Relaxed structures: Fm-3m MgO(100) on C2/c Ba2ZnO3(001)

4 cells of MgO(100) on 1 of Ba2ZnO3(001), with [01-1] along [100]; the film is strained by −1.9% and −4.3% in the plane and +2.0% along its normal. The learned potential PET-MAD placed the film on the substrate, for up to three pairs of terminations. DFT then relaxed up to 6 Å on each side of the interface, with the rest of the substrate held and the rest of the film rigid, and the same atoms of each slab alone.

The strained slab of Fm-3m MgO(100) alone (36 Mg and 36 O atoms), relaxed in r2SCAN+rVV10:
72
Lattice="5.8028 0 0 2.9014 5.6641 0 0 0 30.24" pbc="T T F"
O 2.625 0.212 6.537
O 5.527 0.212 6.537
O 2.625 3.044 6.537
O 5.527 3.044 6.537
Mg 1.175 1.628 6.574
Mg 4.076 1.628 6.574
Mg 4.076 4.46 6.574
Mg 6.978 4.46 6.574
Mg 2.625 0.212 8.698
Mg 5.527 0.212 8.698
O 1.175 1.628 8.704
O 4.076 1.628 8.704
Mg 2.625 3.044 8.698
Mg 5.527 3.044 8.698
O 4.076 4.46 8.704
O 6.978 4.46 8.704
O 2.626 0.212 10.844
O 5.527 0.212 10.844
Mg 1.175 1.628 10.844
Mg 4.076 1.628 10.844
O 2.626 3.044 10.844
O 5.527 3.044 10.844
Mg 4.076 4.46 10.844
Mg 6.978 4.46 10.844
Mg 2.626 0.212 12.986
Mg 5.527 0.212 12.986
O 1.175 1.628 12.986
O 4.076 1.628 12.986
Mg 2.626 3.044 12.986
Mg 5.527 3.044 12.986
O 4.076 4.46 12.986
O 6.978 4.46 12.986
O 2.626 0.212 15.12
O 5.527 0.212 15.12
Mg 1.175 1.628 15.12
Mg 4.076 1.628 15.12
O 2.626 3.044 15.12
O 5.527 3.044 15.12
Mg 4.076 4.46 15.12
Mg 6.978 4.46 15.12
Mg 2.626 0.212 17.255
Mg 5.527 0.212 17.255
O 1.175 1.628 17.255
O 4.076 1.628 17.255
Mg 2.626 3.044 17.255
Mg 5.527 3.044 17.255
O 4.076 4.46 17.255
O 6.978 4.46 17.255
O 2.624 0.212 19.372
O 5.526 0.212 19.372
Mg 1.174 1.628 19.392
Mg 4.075 1.628 19.392
O 2.624 3.044 19.372
O 5.526 3.044 19.372
Mg 4.075 4.46 19.392
Mg 6.976 4.46 19.392
Mg 2.623 0.212 21.522
Mg 5.524 0.212 21.522
O 1.172 1.628 21.503
O 4.074 1.628 21.503
Mg 2.623 3.044 21.522
Mg 5.524 3.044 21.522
O 4.074 4.46 21.503
O 6.975 4.46 21.503
Mg 1.172 1.628 23.649
Mg 4.074 1.628 23.649
Mg 4.074 4.46 23.649
Mg 6.975 4.46 23.649
O 2.623 0.212 23.659
O 5.525 0.212 23.659
O 2.623 3.044 23.659
O 5.525 3.044 23.659
